Relaxed structures from a DFT study of Os on Pt's site in free-standing monolayer 1T-PtSe2

They can include metastable forms and reference structures, such as a clean host or a free molecule. Learned potentials proposed many of the starting structures, and made any amorphous part.

A slab (OsPt24Se50, charge -1, net moment 1 μB), relaxed in r2SCAN+rVV10:
75
Lattice="18.4222 0 0 -9.2111 15.9541 0 0 0 19" pbc="T T F"
Se 1.829 1.091 8.172
Se 5.517 1.066 8.18
Se 9.211 1.065 8.184
Se 12.905 1.067 8.181
Se 16.594 1.089 8.175
Se 7.373 4.248 8.187
Se 11.05 4.247 8.188
Se 0 4.268 8.172
Se 3.707 4.273 8.165
Se 14.715 4.272 8.166
Se 5.538 7.439 8.173
Se 9.211 7.431 8.185
Se 12.884 7.438 8.173
Se -1.848 7.451 8.168
Se 1.849 7.451 8.168
Se -3.692 10.636 8.17
Se 0 10.643 8.161
Se 3.693 10.637 8.17
Se 7.37 10.609 8.174
Se 11.053 10.608 8.174
Se -5.541 13.826 8.179
Se -1.848 13.834 8.166
Se 1.849 13.834 8.166
Se 5.541 13.827 8.179
Se 9.213 13.804 8.197
Os 0.003 0 9.493
Pt 3.665 0 9.499
Pt 7.359 0 9.501
Pt 11.063 0 9.501
Pt 14.757 0 9.5
Pt -1.843 3.209 9.489
Pt 1.844 3.21 9.488
Pt 5.521 3.189 9.506
Pt 9.211 3.185 9.514
Pt 12.901 3.189 9.506
Pt -3.687 6.39 9.498
Pt 0 6.391 9.492
Pt 3.687 6.39 9.498
Pt 7.369 6.375 9.51
Pt 11.054 6.375 9.51
Pt -1.842 9.579 9.49
Pt 1.843 9.579 9.49
Pt 5.525 9.564 9.501
Pt 9.211 9.563 9.506
Pt 12.898 9.564 9.501
Pt 7.369 12.745 9.508
Pt 11.055 12.744 9.509
Pt -3.69 12.764 9.494
Pt 0 12.769 9.487
Pt 3.691 12.765 9.494
Se 0.001 2.148 10.797
Se 3.669 2.127 10.819
Se 7.362 2.12 10.835
Se 11.06 2.12 10.835
Se 14.753 2.127 10.82
Se -1.841 5.346 10.824
Se 1.841 5.345 10.824
Se 5.518 5.318 10.829
Se 9.211 5.312 10.839
Se 12.904 5.318 10.829
Se -3.673 8.515 10.826
Se 0 8.523 10.814
Se 3.674 8.516 10.826
Se 7.363 8.504 10.83
Se 11.06 8.504 10.83
Se -5.504 11.681 10.834
Se -1.839 11.706 10.813
Se 1.839 11.706 10.813
Se 5.505 11.682 10.833
Se 9.211 11.686 10.826
Se -7.385 14.864 10.824
Se -3.696 14.887 10.819
Se 0 14.889 10.818
Se 3.695 14.887 10.82
Se 7.386 14.866 10.822

A slab (OsPt24Se50, charge -1, net moment 1 μB), relaxed in HSE06:
75
Lattice="18.4601 0 0 -9.23 15.9869 0 0 0 19" pbc="T T F"
Se 1.862 1.075 8.209
Se 5.554 1.076 8.196
Se 9.23 1.076 8.199
Se 12.907 1.076 8.196
Se 16.598 1.075 8.209
Se 0 4.26 8.199
Se 3.71 4.272 8.194
Se 7.389 4.265 8.21
Se 11.072 4.265 8.21
Se 14.75 4.272 8.195
Se -1.852 7.458 8.189
Se 1.852 7.458 8.188
Se 5.547 7.456 8.197
Se 9.23 7.456 8.21
Se 12.913 7.456 8.198
Se 7.386 10.639 8.196
Se 11.075 10.638 8.196
Se -3.697 10.655 8.19
Se 0 10.658 8.181
Se 3.698 10.655 8.189
Se 9.231 13.836 8.211
Se -5.541 13.856 8.202
Se -1.846 13.862 8.19
Se 1.846 13.862 8.19
Se 5.541 13.857 8.202
Os 0 0 9.499
Pt 3.699 0 9.5
Pt 7.387 0 9.501
Pt 11.073 0 9.501
Pt 14.761 0 9.501
Pt -1.85 3.204 9.499
Pt 1.85 3.204 9.499
Pt 5.539 3.198 9.507
Pt 9.23 3.198 9.513
Pt 12.921 3.198 9.507
Pt -3.694 6.398 9.5
Pt 0 6.396 9.491
Pt 3.694 6.398 9.499
Pt 7.385 6.394 9.512
Pt 11.076 6.394 9.512
Pt -5.536 9.589 9.501
Pt -1.845 9.592 9.488
Pt 1.846 9.592 9.487
Pt 5.536 9.589 9.5
Pt 9.23 9.591 9.508
Pt -7.38 12.782 9.502
Pt -3.691 12.789 9.494
Pt 0 12.789 9.488
Pt 3.691 12.789 9.493
Pt 7.381 12.783 9.501
Se 0 2.15 10.789
Se 3.689 2.131 10.799
Se 7.384 2.126 10.811
Se 11.076 2.126 10.811
Se 14.771 2.131 10.799
Se -1.844 5.349 10.804
Se 1.845 5.348 10.803
Se 5.532 5.332 10.81
Se 9.23 5.329 10.819
Se 12.928 5.332 10.81
Se -3.682 8.531 10.802
Se 0 8.531 10.79
Se 3.683 8.531 10.801
Se 7.378 8.529 10.811
Se 11.082 8.529 10.811
Se -5.52 11.715 10.806
Se -1.841 11.721 10.791
Se 1.842 11.721 10.79
Se 5.521 11.715 10.805
Se 9.23 11.726 10.801
Se -7.369 14.912 10.791
Se -3.677 14.911 10.805
Se 0 14.911 10.803
Se 3.677 14.91 10.805
Se 7.369 14.912 10.791

A slab (OsPt24Se50, charge -2), relaxed in r2SCAN+rVV10:
75
Lattice="18.4222 0 0 -9.2111 15.9541 0 0 0 19" pbc="T T F"
Se 0 10.636 8.145
Se 1.846 1.066 8.203
Se 5.552 1.083 8.175
Se 9.211 1.083 8.177
Se 12.871 1.083 8.175
Se 16.578 1.066 8.203
Se 0.001 4.248 8.175
Se 3.713 4.266 8.176
Se 7.377 4.259 8.199
Se 11.045 4.259 8.198
Se 14.709 4.267 8.175
Se -1.852 7.438 8.159
Se 1.852 7.438 8.159
Se 5.543 7.436 8.178
Se 9.211 7.436 8.199
Se 12.879 7.436 8.178
Se -3.696 10.631 8.158
Se 3.696 10.631 8.158
Se 7.373 10.605 8.175
Se 11.049 10.605 8.175
Se -5.532 13.83 8.174
Se -1.843 13.839 8.159
Se 1.844 13.839 8.158
Se 5.533 13.831 8.174
Se 9.211 13.825 8.203
Os 0.001 0.001 9.492
Pt 3.695 0 9.5
Pt 7.376 0 9.5
Pt 11.047 0 9.5
Pt 14.729 0.001 9.5
Pt -1.847 3.199 9.5
Pt 1.848 3.199 9.501
Pt 5.526 3.19 9.517
Pt 9.211 3.191 9.524
Pt 12.897 3.19 9.516
Pt -3.688 6.388 9.5
Pt 0 6.38 9.484
Pt 3.688 6.388 9.501
Pt 7.37 6.382 9.524
Pt 11.053 6.381 9.524
Pt -5.523 9.567 9.5
Pt -1.842 9.573 9.476
Pt 1.842 9.573 9.476
Pt 5.523 9.567 9.5
Pt 9.211 9.575 9.516
Pt -7.364 12.755 9.499
Pt -3.685 12.764 9.484
Pt 0 12.762 9.476
Pt 3.686 12.764 9.483
Pt 7.365 12.756 9.5
Se 0 2.128 10.795
Se 3.679 2.123 10.827
Se 7.368 2.115 10.841
Se 11.055 2.115 10.841
Se 14.744 2.124 10.826
Se 5.516 5.323 10.842
Se 12.907 5.323 10.841
Se -1.838 5.352 10.827
Se 1.838 5.352 10.827
Se -3.668 8.518 10.822
Se 0 8.519 10.801
Se 3.668 8.519 10.822
Se 7.359 8.516 10.841
Se 11.063 8.516 10.841
Se -5.496 11.687 10.826
Se -1.833 11.694 10.801
Se 1.834 11.695 10.801
Se 5.496 11.687 10.826
Se 9.211 11.707 10.826
Se -7.368 14.89 10.794
Se -3.656 14.869 10.827
Se 0.001 14.871 10.822
Se 3.658 14.87 10.826
Se 7.369 14.891 10.794
Se 9.211 5.318 10.855

A slab (OsPt24Se50, charge -2), relaxed in HSE06:
75
Lattice="18.4601 0 0 -9.23 15.9869 0 0 0 19" pbc="T T F"
Se 1.852 1.069 8.23
Se 5.565 1.088 8.199
Se 9.23 1.089 8.202
Se 12.895 1.088 8.198
Se 16.609 1.069 8.229
Se 0.001 4.252 8.2
Se 3.723 4.275 8.2
Se 7.394 4.269 8.23
Se 11.066 4.269 8.23
Se 14.736 4.275 8.199
Se 5.558 7.449 8.202
Se 9.23 7.449 8.231
Se 12.902 7.449 8.202
Se -1.858 7.451 8.175
Se 1.858 7.451 8.176
Se 7.39 10.624 8.2
Se 11.071 10.624 8.2
Se -3.706 10.652 8.175
Se 0 10.658 8.156
Se 3.707 10.652 8.175
Se 9.23 13.85 8.23
Se -5.548 13.862 8.199
Se -1.848 13.871 8.175
Se 1.848 13.871 8.175
Se 5.549 13.861 8.198
Os 0.001 0 9.498
Pt 3.702 0 9.502
Pt 7.391 0 9.5
Pt 11.069 0 9.5
Pt 14.758 0 9.5
Pt -1.851 3.206 9.501
Pt 1.852 3.206 9.503
Pt 5.537 3.197 9.523
Pt 9.23 3.198 9.533
Pt 12.923 3.197 9.522
Pt -3.695 6.401 9.5
Pt 0 6.394 9.479
Pt 3.696 6.401 9.501
Pt 7.385 6.395 9.533
Pt 11.076 6.395 9.533
Pt -5.534 9.586 9.501
Pt -1.845 9.593 9.467
Pt 1.846 9.593 9.467
Pt 5.535 9.586 9.5
Pt 9.23 9.594 9.523
Pt -7.379 12.781 9.502
Pt -3.693 12.79 9.479
Pt 0 12.789 9.467
Pt 3.693 12.79 9.478
Pt 7.379 12.781 9.501
Se 0 2.139 10.775
Se 3.683 2.126 10.804
Se 7.383 2.117 10.825
Se 11.078 2.117 10.824
Se 14.778 2.126 10.802
Se 5.524 5.335 10.825
Se 9.23 5.329 10.844
Se 12.936 5.335 10.825
Se -1.841 5.365 10.804
Se 1.841 5.367 10.805
Se -3.672 8.538 10.798
Se 0 8.539 10.77
Se 3.672 8.538 10.798
Se 7.372 8.535 10.825
Se 11.089 8.535 10.825
Se -5.503 11.71 10.804
Se -1.836 11.718 10.77
Se 1.836 11.719 10.77
Se 5.503 11.71 10.804
Se 9.23 11.735 10.804
Se -7.379 14.918 10.774
Se -3.662 14.898 10.804
Se 0 14.898 10.798
Se 3.664 14.899 10.802
Se 7.377 14.918 10.773

A slab (OsPt24Se50, charge +1, net moment 3 μB), relaxed in rev-vdW-DF2:
75
Lattice="18.5935 0 0 -9.2967 16.1024 0 0 0 19" pbc="T T F"
Se 16.698 1.095 8.101
Se 1.833 1.072 8.204
Se 5.579 1.073 8.211
Se 9.301 1.063 8.227
Se 13.019 1.068 8.203
Se 0.006 4.295 8.214
Se 3.71 4.288 8.221
Se 7.436 4.293 8.217
Se 11.156 4.295 8.211
Se 14.881 4.295 8.203
Se -1.851 7.513 8.23
Se 1.851 7.513 8.235
Se 5.569 7.52 8.232
Se 9.297 7.517 8.219
Se 13.026 7.518 8.23
Se -3.717 10.738 8.229
Se 0 10.734 8.237
Se 3.716 10.743 8.236
Se 7.439 10.745 8.223
Se 11.157 10.735 8.215
Se 1.866 13.949 8.23
Se 5.581 13.95 8.214
Se -5.582 13.957 8.212
Se -1.861 13.951 8.228
Se 9.284 13.98 8.206
Pt 3.707 0.006 9.528
Pt 7.431 -0.001 9.549
Pt 11.172 -0.001 9.547
Pt 14.884 0.002 9.524
Os 18.497 0.056 9.456
Pt 5.576 3.219 9.539
Pt 9.298 3.219 9.541
Pt 13.02 3.218 9.525
Pt 16.736 3.212 9.524
Pt -3.711 6.428 9.549
Pt 7.437 6.441 9.544
Pt 11.158 6.441 9.543
Pt 9.297 9.664 9.543
Pt 11.145 12.889 9.531
Pt 1.854 3.22 9.553
Pt 0 6.435 9.563
Pt 3.713 6.431 9.553
Pt -5.581 9.668 9.552
Pt -1.86 9.661 9.558
Pt 1.86 9.661 9.561
Pt 5.584 9.671 9.555
Pt -3.726 12.886 9.552
Pt 0 12.883 9.558
Pt 3.724 12.885 9.564
Pt 7.434 12.886 9.555
Se -7.495 15.064 10.826
Se -0.009 2.13 10.898
Se 3.715 2.144 10.869
Se 14.882 2.143 10.856
Se 7.434 2.151 10.868
Se 11.167 2.153 10.864
Se -1.856 5.344 10.874
Se 1.858 5.36 10.888
Se 5.58 5.361 10.873
Se 9.297 5.367 10.864
Se 13.016 5.354 10.865
Se -3.724 8.58 10.876
Se -0.001 8.584 10.887
Se 3.726 8.583 10.877
Se 7.443 8.589 10.875
Se 11.151 8.588 10.871
Se -5.593 11.82 10.87
Se -1.866 11.813 10.88
Se 1.863 11.811 10.887
Se 5.583 11.813 10.889
Se 9.298 11.813 10.872
Se -3.736 15.037 10.868
Se 0.005 15.037 10.874
Se 3.742 15.038 10.873
Se 7.447 15.045 10.899

A slab (OsPt63Se128, charge +1, net moment 3 μB), relaxed in r2SCAN+rVV10:
192
Lattice="29.4756 0 0 -14.7378 25.5266 0 0 0 19" pbc="T T F"
Se 27.614 1.075 8.108
Se 1.815 1.058 8.175
Se 5.518 1.061 8.19
Se 9.204 1.058 8.202
Se 12.894 1.058 8.204
Se 16.584 1.058 8.203
Se 20.275 1.056 8.201
Se 23.959 1.057 8.185
Se 3.67 4.245 8.197
Se 11.05 4.25 8.197
Se 14.738 4.25 8.197
Se 25.801 4.249 8.185
Se 0.002 4.254 8.196
Se 7.364 4.252 8.194
Se 18.426 4.25 8.195
Se 22.11 4.253 8.187
Se -1.834 7.44 8.206
Se 1.833 7.439 8.209
Se 5.516 7.44 8.203
Se 9.205 7.444 8.196
Se 12.894 7.444 8.194
Se 16.582 7.444 8.193
Se 20.27 7.445 8.195
Se 23.961 7.44 8.201
Se -3.679 10.634 8.208
Se 0 10.634 8.212
Se 3.678 10.634 8.209
Se 7.362 10.636 8.203
Se 11.05 10.638 8.196
Se 14.738 10.638 8.194
Se 18.426 10.638 8.197
Se 22.114 10.636 8.203
Se -5.523 13.828 8.209
Se -1.841 13.827 8.213
Se 1.841 13.827 8.213
Se 5.523 13.829 8.208
Se 9.208 13.832 8.202
Se 12.894 13.832 8.196
Se 16.582 13.832 8.197
Se 20.268 13.831 8.203
Se -7.368 17.022 8.208
Se -3.684 17.019 8.213
Se 0 17.018 8.213
Se 3.684 17.019 8.213
Se 7.368 17.024 8.208
Se 11.053 17.029 8.202
Se 14.737 17.023 8.194
Se 18.424 17.027 8.202
Se -9.213 20.216 8.204
Se -5.528 20.21 8.21
Se -1.843 20.208 8.213
Se 1.843 20.208 8.213
Se 5.528 20.21 8.212
Se 9.211 20.219 8.209
Se 12.897 20.225 8.196
Se 16.578 20.218 8.189
Se -11.058 23.402 8.192
Se -7.376 23.397 8.204
Se -3.687 23.397 8.208
Se 0.001 23.396 8.209
Se 3.689 23.396 8.208
Se 7.377 23.395 8.206
Se 11.055 23.398 8.196
Se 14.728 23.426 8.175
Pt 3.673 0.004 9.513
Pt 7.356 0 9.526
Pt 11.049 0 9.529
Pt 14.738 0 9.53
Pt 18.428 0 9.529
Pt 22.123 0 9.525
Pt 25.797 0.002 9.512
Os 29.401 0.044 9.494
Pt -1.841 3.184 9.512
Pt 1.836 3.189 9.53
Pt 5.522 3.189 9.515
Pt 9.207 3.189 9.522
Pt 12.895 3.19 9.523
Pt 16.582 3.19 9.523
Pt 20.269 3.19 9.519
Pt 23.952 3.189 9.505
Pt -3.676 6.368 9.525
Pt -0.001 6.376 9.541
Pt 3.677 6.369 9.529
Pt 7.366 6.379 9.522
Pt 11.052 6.381 9.519
Pt 14.738 6.381 9.518
Pt 18.424 6.381 9.518
Pt 22.11 6.379 9.519
Pt -5.524 9.568 9.529
Pt -1.841 9.568 9.535
Pt 1.841 9.568 9.536
Pt 5.524 9.568 9.529
Pt 9.21 9.572 9.522
Pt 12.895 9.573 9.518
Pt 16.581 9.573 9.518
Pt 20.266 9.572 9.523
Pt -7.368 12.763 9.53
Pt -3.684 12.762 9.535
Pt 0 12.761 9.538
Pt 3.684 12.762 9.535
Pt 7.369 12.763 9.529
Pt 11.053 12.765 9.522
Pt 14.738 12.765 9.519
Pt 18.423 12.765 9.523
Pt -9.213 15.958 9.529
Pt -5.528 15.955 9.535
Pt -1.843 15.954 9.538
Pt 1.843 15.954 9.538
Pt 5.528 15.955 9.535
Pt 9.213 15.958 9.529
Pt 12.896 15.958 9.522
Pt 16.579 15.958 9.522
Pt -7.373 19.148 9.533
Pt -3.686 19.146 9.537
Pt 0 19.146 9.538
Pt 3.686 19.146 9.538
Pt 7.372 19.148 9.535
Pt 14.737 19.15 9.514
Pt -11.06 19.156 9.525
Pt 11.06 19.157 9.528
Pt -9.218 22.34 9.531
Pt -5.531 22.337 9.533
Pt -1.844 22.337 9.535
Pt 1.844 22.337 9.535
Pt 5.531 22.337 9.535
Pt 9.215 22.339 9.54
Pt 12.894 22.341 9.529
Pt 16.571 22.344 9.513
Se 3.68 2.124 10.847
Se 7.359 2.131 10.846
Se 11.049 2.131 10.85
Se 18.428 2.131 10.848
Se 22.119 2.133 10.843
Se 25.794 2.125 10.841
Se 5.525 5.309 10.849
Se 9.209 5.317 10.845
Se 12.895 5.32 10.844
Se 16.581 5.319 10.844
Se 20.267 5.317 10.843
Se 23.95 5.305 10.843
Se 7.37 8.504 10.85
Se 11.054 8.508 10.844
Se 14.738 8.509 10.842
Se 18.422 8.507 10.844
Se 22.106 8.502 10.848
Se 9.214 11.698 10.849
Se 12.897 11.7 10.844
Se 16.578 11.699 10.844
Se 20.262 11.697 10.85
Se 11.058 14.892 10.849
Se 14.738 14.892 10.845
Se 18.417 14.893 10.849
Se 12.902 18.087 10.849
Se 16.572 18.088 10.846
Se -11.071 21.286 10.849
Se 14.738 21.278 10.847
Se -12.94 24.488 10.833
Se -9.232 24.471 10.849
Se -0.006 2.121 10.892
Se 14.739 2.131 10.85
Se -1.841 5.295 10.854
Se 1.84 5.306 10.863
Se -3.684 8.495 10.854
Se -0.001 8.502 10.864
Se 3.685 8.497 10.855
Se -5.529 11.693 10.856
Se -1.843 11.694 10.861
Se 1.844 11.694 10.861
Se 5.529 11.694 10.855
Se -7.374 14.89 10.856
Se -3.687 14.889 10.861
Se 0 14.889 10.863
Se 3.688 14.889 10.861
Se 7.375 14.891 10.855
Se -9.22 18.087 10.853
Se -5.533 18.084 10.86
Se -1.844 18.082 10.863
Se 1.844 18.082 10.863
Se 5.532 18.083 10.861
Se 9.221 18.086 10.855
Se -7.378 21.278 10.858
Se -3.69 21.276 10.86
Se 0 21.276 10.861
Se 3.689 21.276 10.861
Se 7.375 21.276 10.864
Se 11.063 21.279 10.862
Se -5.537 24.468 10.854
Se -1.845 24.468 10.856
Se 1.847 24.468 10.856
Se 5.539 24.47 10.854
Se 9.232 24.473 10.854
Se 12.898 24.471 10.892

A slab (OsPt24Se50, net moment 2 μB), relaxed in rev-vdW-DF2:
75
Lattice="18.5935 0 0 -9.2967 16.1024 0 0 0 19" pbc="T T F"
Se 16.737 1.073 8.148
Se 1.837 1.076 8.179
Se 5.572 1.074 8.184
Se 9.298 1.071 8.19
Se 13.021 1.073 8.18
Se 0.003 4.295 8.181
Se 3.728 4.298 8.174
Se 7.444 4.291 8.185
Se 11.159 4.292 8.187
Se 14.877 4.291 8.18
Se -1.86 7.514 8.179
Se 1.858 7.513 8.178
Se 5.584 7.511 8.176
Se 9.302 7.509 8.184
Se 13.018 7.515 8.189
Se -3.725 10.741 8.182
Se -0.005 10.738 8.177
Se 3.719 10.737 8.178
Se 7.438 10.725 8.174
Se 11.152 10.739 8.184
Se -5.591 13.963 8.187
Se -1.868 13.958 8.182
Se 1.86 13.956 8.179
Se 5.58 13.953 8.181
Se 9.284 13.972 8.176
Pt 3.71 0.004 9.512
Pt 7.429 0.001 9.51
Os 18.552 0.023 9.509
Pt -1.853 3.219 9.504
Pt 1.863 3.23 9.505
Pt 5.576 3.221 9.506
Pt 9.3 3.218 9.514
Pt 13.024 3.216 9.507
Pt -3.713 6.434 9.509
Pt 0.001 6.441 9.507
Pt 3.72 6.442 9.502
Pt 7.44 6.439 9.509
Pt 11.16 6.439 9.514
Pt -5.583 9.668 9.51
Pt -1.863 9.664 9.503
Pt 1.858 9.663 9.5
Pt 5.578 9.66 9.502
Pt 9.296 9.662 9.505
Pt -3.727 12.887 9.51
Pt -0.003 12.884 9.503
Pt 3.72 12.881 9.507
Pt 7.432 12.873 9.505
Pt 11.147 12.887 9.512
Pt 1.869 16.101 9.509
Pt 5.583 16.098 9.504
Se 7.435 2.148 10.836
Se 11.165 2.145 10.837
Se 14.888 2.14 10.833
Se 3.714 2.151 10.83
Se -1.851 5.364 10.833
Se 1.863 5.379 10.834
Se 5.577 5.368 10.83
Se 9.299 5.366 10.837
Se 13.022 5.361 10.837
Se -3.719 8.587 10.83
Se -0.002 8.593 10.828
Se 3.716 8.589 10.827
Se 7.436 8.588 10.83
Se 11.154 8.589 10.836
Se -5.582 11.813 10.837
Se -1.862 11.81 10.83
Se 1.855 11.808 10.828
Se 5.57 11.799 10.833
Se 9.292 11.809 10.83
Se -7.47 15.047 10.837
Se -3.725 15.03 10.837
Se 0.001 15.03 10.83
Se 3.727 15.024 10.833
Se 0.017 2.147 10.852
Se 7.447 15.012 10.852

A slab (OsPt63Se128, net moment 2 μB), relaxed in r2SCAN+rVV10:
192
Lattice="29.4756 0 0 -14.7378 25.5266 0 0 0 19" pbc="T T F"
Se 27.637 1.063 8.136
Se 1.832 1.097 8.192
Se 5.513 1.067 8.205
Se 9.202 1.063 8.205
Se 12.893 1.062 8.204
Se 16.583 1.061 8.202
Se 20.274 1.058 8.199
Se 23.962 1.057 8.186
Se 25.803 4.248 8.186
Se 0.012 4.263 8.197
Se 3.697 4.276 8.194
Se 7.372 4.257 8.2
Se 11.055 4.253 8.203
Se 14.741 4.251 8.203
Se 18.428 4.25 8.201
Se 22.113 4.25 8.193
Se -1.835 7.445 8.197
Se 9.216 7.446 8.2
Se 12.9 7.443 8.201
Se 16.586 7.442 8.202
Se 20.271 7.442 8.201
Se 23.958 7.44 8.199
Se 1.846 7.453 8.205
Se 5.533 7.455 8.2
Se -3.683 10.636 8.2
Se 0.001 10.639 8.203
Se 3.685 10.64 8.204
Se 7.372 10.638 8.201
Se 11.057 10.634 8.2
Se 14.743 10.633 8.201
Se 18.427 10.635 8.203
Se 22.111 10.635 8.202
Se -5.528 13.829 8.202
Se -1.845 13.829 8.202
Se 1.84 13.829 8.204
Se 5.526 13.828 8.204
Se 9.211 13.823 8.201
Se 12.898 13.822 8.2
Se 16.582 13.827 8.203
Se 20.264 13.83 8.204
Se -7.374 17.023 8.203
Se -3.689 17.021 8.202
Se -0.004 17.02 8.203
Se 3.681 17.018 8.204
Se 7.366 17.015 8.204
Se 11.051 17.005 8.197
Se 14.737 17.013 8.2
Se 18.418 17.026 8.205
Se -9.221 20.219 8.205
Se -5.535 20.213 8.202
Se -1.848 20.211 8.202
Se 1.839 20.209 8.202
Se 5.523 20.207 8.203
Se 9.206 20.202 8.205
Se 12.883 20.186 8.194
Se 16.57 20.218 8.204
Se -11.071 23.409 8.207
Se -7.383 23.403 8.205
Se -3.692 23.401 8.203
Se -0.003 23.4 8.202
Se 3.685 23.398 8.2
Se 7.373 23.394 8.197
Se 11.054 23.385 8.196
Se 14.704 23.391 8.19
Pt 3.669 0.009 9.531
Pt 7.353 0.004 9.53
Pt 11.047 0.001 9.528
Pt 14.738 0 9.527
Pt 18.429 -0.001 9.525
Os 29.447 0.015 9.499
Pt -1.828 3.183 9.506
Pt 1.852 3.211 9.527
Pt 5.526 3.198 9.524
Pt 9.21 3.192 9.528
Pt 12.897 3.19 9.529
Pt 16.585 3.188 9.527
Pt 20.273 3.186 9.523
Pt 23.961 3.184 9.51
Pt -3.673 6.37 9.52
Pt 0.006 6.385 9.529
Pt 3.692 6.395 9.528
Pt 7.372 6.386 9.526
Pt 11.057 6.381 9.527
Pt 14.742 6.379 9.527
Pt 18.429 6.378 9.526
Pt 22.115 6.376 9.523
Pt -5.522 9.568 9.525
Pt -1.841 9.572 9.525
Pt 1.844 9.577 9.53
Pt 5.53 9.578 9.528
Pt 9.214 9.573 9.526
Pt 12.899 9.57 9.526
Pt 16.584 9.57 9.527
Pt 20.269 9.569 9.527
Pt -7.369 12.763 9.527
Pt -3.686 12.764 9.526
Pt -0.002 12.766 9.528
Pt 3.683 12.766 9.53
Pt 7.369 12.763 9.528
Pt 11.055 12.76 9.526
Pt 14.74 12.761 9.527
Pt 18.424 12.763 9.529
Pt 9.208 15.949 9.528
Pt 12.895 15.948 9.525
Pt -9.215 15.959 9.528
Pt -5.531 15.957 9.526
Pt -1.847 15.957 9.527
Pt 1.838 15.956 9.529
Pt 5.523 15.954 9.53
Pt 16.578 15.954 9.528
Pt -3.691 19.149 9.526
Pt -0.005 19.148 9.527
Pt 3.681 19.146 9.528
Pt 7.364 19.142 9.53
Pt 11.045 19.131 9.527
Pt 14.731 19.141 9.524
Pt -7.378 19.151 9.527
Pt 18.411 19.156 9.53
Pt -9.225 22.343 9.533
Pt -5.536 22.34 9.527
Pt -1.847 22.338 9.526
Pt 1.841 22.337 9.526
Pt 5.528 22.335 9.525
Pt 9.212 22.329 9.528
Pt 12.884 22.316 9.527
Pt 16.564 22.344 9.531
Pt 7.386 25.522 9.52
Pt 11.068 25.519 9.506
Se 18.431 2.126 10.85
Se 22.123 2.125 10.843
Se 25.808 2.118 10.833
Se -1.832 5.301 10.842
Se 5.531 5.324 10.85
Se 20.273 5.313 10.849
Se 23.959 5.306 10.843
Se -3.68 8.498 10.847
Se 22.112 8.502 10.85
Se 12.892 18.074 10.85
Se 5.538 24.464 10.847
Se 9.232 24.463 10.841
Se 0.026 2.137 10.859
Se 3.683 2.137 10.851
Se 7.364 2.132 10.855
Se 11.053 2.128 10.854
Se 14.741 2.127 10.853
Se 1.853 5.341 10.86
Se 9.214 5.32 10.852
Se 12.899 5.317 10.853
Se 16.586 5.316 10.852
Se 0 8.512 10.854
Se 3.689 8.519 10.857
Se 7.372 8.512 10.851
Se 11.057 8.508 10.851
Se 14.742 8.506 10.852
Se 18.427 8.505 10.852
Se -5.526 11.696 10.85
Se -1.845 11.699 10.852
Se 1.84 11.705 10.855
Se 5.526 11.704 10.855
Se 9.212 11.699 10.852
Se 12.898 11.697 10.851
Se 16.583 11.697 10.853
Se 20.267 11.697 10.853
Se -7.373 14.892 10.852
Se -3.689 14.892 10.851
Se -0.005 14.893 10.854
Se 3.68 14.893 10.855
Se 7.365 14.889 10.855
Se 11.052 14.887 10.851
Se 14.738 14.888 10.852
Se 18.421 14.891 10.854
Se -9.22 18.088 10.853
Se -5.534 18.085 10.851
Se -1.848 18.085 10.852
Se 1.837 18.084 10.854
Se 5.521 18.081 10.855
Se 9.202 18.073 10.857
Se 16.574 18.083 10.854
Se -11.068 21.283 10.856
Se -7.379 21.278 10.854
Se -3.692 21.277 10.851
Se -0.003 21.276 10.851
Se 3.684 21.274 10.852
Se 7.366 21.271 10.854
Se 11.04 21.251 10.86
Se 14.729 21.266 10.85
Se 12.901 24.434 10.859
Se -12.928 24.481 10.864
Se -9.228 24.47 10.856
Se -5.536 24.467 10.853
Se -1.845 24.465 10.852
Se 1.846 24.465 10.85

A slab (OsPt24Se50, charge -1, net moment 1 μB), relaxed in rev-vdW-DF2:
75
Lattice="18.5935 0 0 -9.2967 16.1024 0 0 0 19" pbc="T T F"
Se 1.835 1.093 8.17
Se 5.566 1.078 8.179
Se 9.296 1.074 8.185
Se 13.026 1.078 8.18
Se 16.759 1.092 8.173
Se 0 4.303 8.171
Se 3.74 4.31 8.166
Se 7.442 4.288 8.188
Se 11.152 4.288 8.188
Se 14.853 4.309 8.167
Se -1.865 7.518 8.167
Se 1.866 7.518 8.167
Se 5.59 7.508 8.173
Se 9.297 7.5 8.186
Se 13.004 7.507 8.173
Se -3.727 10.736 8.169
Se 0 10.742 8.158
Se 3.728 10.736 8.168
Se 7.439 10.71 8.174
Se 11.155 10.709 8.174
Se 9.298 13.946 8.198
Se -5.594 13.957 8.178
Se -1.867 13.963 8.163
Se 1.867 13.963 8.163
Se 5.594 13.958 8.178
Os 0.003 0 9.497
Pt 3.7 0 9.5
Pt 7.425 0 9.5
Pt 11.168 0 9.5
Pt 14.893 0 9.5
Pt -1.862 3.236 9.492
Pt 1.862 3.237 9.491
Pt 5.571 3.218 9.507
Pt 9.296 3.215 9.516
Pt 13.022 3.218 9.508
Pt -3.721 6.449 9.499
Pt 0 6.447 9.492
Pt 3.721 6.449 9.499
Pt 7.437 6.435 9.512
Pt 11.156 6.435 9.512
Pt -1.859 9.668 9.488
Pt 1.86 9.668 9.488
Pt 5.576 9.654 9.501
Pt 9.297 9.656 9.507
Pt 13.018 9.653 9.501
Pt -3.726 12.884 9.493
Pt 0 12.888 9.484
Pt 3.726 12.884 9.493
Pt 7.436 12.867 9.507
Pt 11.159 12.866 9.508
Se 3.703 2.145 10.821
Se 7.429 2.139 10.837
Se 11.163 2.139 10.838
Se 14.89 2.145 10.822
Se 0.001 2.155 10.799
Se -1.858 5.393 10.826
Se 1.858 5.393 10.826
Se 5.569 5.367 10.831
Se 9.297 5.361 10.842
Se 13.024 5.367 10.832
Se -3.707 8.595 10.827
Se 0 8.602 10.813
Se 3.707 8.595 10.827
Se 7.431 8.584 10.833
Se 11.162 8.584 10.833
Se -5.557 11.792 10.833
Se -1.855 11.814 10.812
Se 1.855 11.814 10.812
Se 5.558 11.793 10.833
Se 9.297 11.8 10.829
Se -7.463 15.01 10.828
Se -3.731 15.025 10.82
Se 0 15.028 10.816
Se 3.73 15.024 10.821
Se 7.464 15.012 10.826
